Relaxed structures: Fm-3m LiCl(100) on Pca21 CoAsS(010)

5 cells of LiCl(100) on 2 of CoAsS(010), with [031] along [101]; the film is strained by −2.4% and −2.5% in the plane and +1.9% along its normal. The learned potential PET-MAD placed the film on the substrate, for up to three pairs of terminations. DFT then relaxed up to 6 Å on each side of the interface, with the rest of the substrate held and the rest of the film rigid, and the same atoms of each slab alone.

The interface (32 As, 40 Cl, 32 Co, 40 Li and 32 S atoms), relaxed in r2SCAN+rVV10:
176
Lattice="5.5386 5.544 0 -5.5386 5.544 0 0 0 56" pbc="T T F"
S 0.743 3.475 7.14
S -2.026 4.838 7.139
S 3.513 4.838 7.139
S 0.743 9.019 7.14
Co -2.802 2.874 7.818
Co 2.736 2.874 7.818
Co -0.032 5.437 7.818
Co -0.031 10.981 7.818
As -0.669 2.096 8.328
As -3.436 6.215 8.328
As 2.103 6.215 8.328
As -0.669 7.64 8.328
As -3.439 3.445 9.89
As 2.1 3.445 9.89
As -0.67 4.868 9.891
As -0.67 10.412 9.891
Co -0.006 2.726 10.59
Co -2.774 5.588 10.59
Co 2.765 5.588 10.59
Co -0.006 8.27 10.59
S -2.092 2.109 11.182
S -4.862 6.206 11.181
S 0.677 6.206 11.181
S -2.092 7.653 11.182
S 0.666 3.426 12.632
S -2.103 4.89 12.632
S 3.435 4.89 12.632
S 0.666 8.97 12.632
Co -2.766 2.801 13.243
Co 2.772 2.801 13.243
Co 0.003 5.515 13.243
Co 0.003 11.059 13.243
As -0.65 2.108 13.961
As -3.42 6.208 13.961
As 2.119 6.208 13.961
As -0.65 7.652 13.961
As -3.42 3.436 15.406
As 2.119 3.436 15.406
As -0.65 4.88 15.406
As -0.65 10.424 15.406
Co 0.003 2.743 16.124
Co -2.766 5.573 16.124
Co 2.772 5.573 16.124
Co 0.003 8.287 16.124
S -2.103 2.118 16.735
S -4.873 6.198 16.735
S 0.666 6.198 16.735
S -2.103 7.662 16.735
S 0.666 3.426 18.182
S -2.103 4.89 18.182
S 3.435 4.89 18.182
S 0.666 8.97 18.182
Co -2.766 2.801 18.793
Co 2.772 2.801 18.793
Co 0.003 5.515 18.793
Co 0.003 11.059 18.793
As -0.65 2.108 19.511
As -3.42 6.208 19.511
As 2.119 6.208 19.511
As -0.65 7.652 19.511
As -3.42 3.436 20.956
As 2.119 3.436 20.956
As -0.65 4.88 20.956
As -0.65 10.424 20.956
Co 0.003 2.743 21.674
Co -2.766 5.573 21.674
Co 2.772 5.573 21.674
Co 0.003 8.287 21.674
S -2.103 2.118 22.285
S -4.873 6.198 22.285
S 0.666 6.198 22.285
S -2.103 7.662 22.285
S 0.673 3.432 23.736
S -2.097 4.888 23.732
S 3.439 4.89 23.743
S 0.669 8.974 23.727
Co -2.771 2.812 24.343
Co 2.771 2.812 24.361
Co 0.008 5.507 24.354
Co -0.001 11.051 24.353
As -0.668 2.107 25.027
As -3.434 6.214 25.03
As -0.66 7.649 25.029
As 2.12 6.205 25.071
As -3.396 3.446 26.544
As 2.146 3.427 26.605
As -0.624 4.883 26.572
As -0.625 10.422 26.575
Co -0.003 2.685 27.098
Co -2.763 5.631 27.103
Co 0.018 8.237 27.089
Co 2.784 5.603 27.178
S -1.996 2.09 27.736
S -4.769 6.249 27.789
S 0.78 6.277 27.751
S -1.954 7.592 27.781
Cl 3.112 4.896 29.803
Li -0.126 0.401 30.389
Li -1.355 8.081 30.416
Cl 0.9 9.2 30.423
Li 2.018 7.01 30.642
Cl -1.267 2.585 30.895
Li 0.89 3.71 30.916
Cl -0.252 5.867 30.866
Cl -3.515 7.063 30.876
Li -2.436 4.769 30.979
Cl -0.224 0.321 33.328
Li -1.293 2.543 33.322
Li -0.232 5.943 33.309
Li -3.539 7.019 33.323
Cl 2.014 6.992 33.291
Cl -1.317 8.171 33.325
Li 0.869 9.213 33.337
Cl 0.945 3.722 33.385
Cl -2.458 4.776 33.404
Li 3.148 4.809 33.554
Li -0.211 0.362 35.947
Cl -1.319 2.58 35.947
Li 0.896 3.689 35.947
Li -2.427 4.797 35.947
Cl 3.112 4.797 35.947
Cl -0.212 5.906 35.947
Cl -3.535 7.015 35.947
Li 2.004 7.015 35.947
Li -1.319 8.124 35.947
Cl 0.896 9.232 35.947
Cl -0.211 0.362 38.538
Li -1.319 2.58 38.538
Cl 0.896 3.689 38.538
Cl -2.427 4.797 38.538
Li 3.112 4.797 38.538
Li -0.212 5.906 38.538
Li -3.535 7.015 38.538
Cl 2.004 7.015 38.538
Cl -1.319 8.124 38.538
Li 0.896 9.232 38.538
Li -0.211 0.362 41.129
Cl -1.319 2.58 41.129
Li 0.896 3.689 41.129
Li -2.427 4.797 41.129
Cl 3.112 4.797 41.129
Cl -0.212 5.906 41.129
Cl -3.535 7.015 41.129
Li 2.004 7.015 41.129
Li -1.319 8.124 41.129
Cl 0.896 9.232 41.129
Cl -0.211 0.362 43.719
Li -1.319 2.58 43.719
Cl 0.896 3.689 43.719
Cl -2.427 4.797 43.719
Li 3.112 4.797 43.719
Li -0.212 5.906 43.719
Li -3.535 7.015 43.719
Cl 2.004 7.015 43.719
Cl -1.319 8.124 43.719
Li 0.896 9.232 43.719
Li -0.206 0.367 46.348
Cl -1.319 2.579 46.28
Li 0.902 3.694 46.348
Li -2.421 4.802 46.348
Cl 3.112 4.797 46.28
Cl -0.211 5.905 46.28
Cl -3.534 7.014 46.28
Li 2.01 7.02 46.348
Li -1.313 8.129 46.348
Cl 0.896 9.232 46.28
Li -1.317 2.583 48.733
Li 3.114 4.801 48.733
Li -0.209 5.91 48.733
Li -3.532 7.019 48.733
Li 0.898 9.236 48.733
Cl -0.209 0.362 48.919
Cl 0.898 3.688 48.919
Cl -2.425 4.797 48.919
Cl 2.006 7.014 48.919
Cl -1.317 8.123 48.919

The strained slab of Fm-3m LiCl(100) alone (40 Cl and 40 Li atoms), relaxed in r2SCAN+rVV10:
80
Lattice="5.5386 5.544 0 -5.5386 5.544 0 0 0 32" pbc="T T F"
Cl -1.319 2.578 6.911
Cl 3.107 4.797 6.907
Cl -0.212 5.903 6.91
Cl -3.535 7.014 6.911
Cl 0.896 9.233 6.913
Li -0.216 0.366 7.105
Li 0.898 3.692 7.107
Li -2.431 4.799 7.106
Li 2.006 7.014 7.104
Li -1.318 8.126 7.107
Li -1.319 2.582 9.465
Li 3.112 4.798 9.479
Li -0.213 5.907 9.466
Li -3.535 7.016 9.466
Li 0.898 9.233 9.471
Cl -0.21 0.36 9.555
Cl 0.897 3.688 9.554
Cl -2.427 4.796 9.554
Cl 2.005 7.012 9.554
Cl -1.32 8.122 9.555
Li -0.212 0.361 12.121
Cl -1.32 2.579 12.121
Li 0.896 3.687 12.121
Li -2.428 4.796 12.121
Cl 3.111 4.796 12.121
Cl -0.212 5.905 12.121
Cl -3.535 7.014 12.121
Li 2.003 7.014 12.121
Li -1.32 8.123 12.121
Cl 0.896 9.231 12.121
Cl -0.212 0.361 14.712
Li -1.32 2.579 14.712
Cl 0.896 3.687 14.712
Cl -2.428 4.796 14.712
Li 3.111 4.796 14.712
Li -0.212 5.905 14.712
Li -3.535 7.014 14.712
Cl 2.003 7.014 14.712
Cl -1.32 8.123 14.712
Li 0.896 9.231 14.712
Li -0.212 0.361 17.302
Cl -1.32 2.579 17.302
Li 0.896 3.687 17.302
Li -2.428 4.796 17.302
Cl 3.111 4.796 17.302
Cl -0.212 5.905 17.302
Cl -3.535 7.014 17.302
Li 2.003 7.014 17.302
Li -1.32 8.123 17.302
Cl 0.896 9.231 17.302
Cl -0.212 0.361 19.893
Li -1.32 2.579 19.893
Cl 0.896 3.687 19.893
Cl -2.428 4.796 19.893
Li 3.111 4.796 19.893
Li -0.212 5.905 19.893
Li -3.535 7.014 19.893
Cl 2.003 7.014 19.893
Cl -1.32 8.123 19.893
Li 0.896 9.231 19.893
Li -0.206 0.366 22.522
Cl -1.32 2.578 22.453
Li 0.901 3.692 22.522
Li -2.422 4.801 22.522
Cl 3.111 4.795 22.453
Cl -0.212 5.904 22.453
Cl -3.535 7.013 22.453
Li 2.009 7.019 22.522
Li -1.314 8.128 22.522
Cl 0.896 9.231 22.453
Li -1.318 2.582 24.907
Li 3.113 4.8 24.907
Li -0.21 5.909 24.907
Li -3.533 7.017 24.907
Li 0.898 9.235 24.907
Cl -0.21 0.36 25.093
Cl 0.898 3.687 25.093
Cl -2.425 4.796 25.093
Cl 2.005 7.013 25.093
Cl -1.318 8.122 25.093
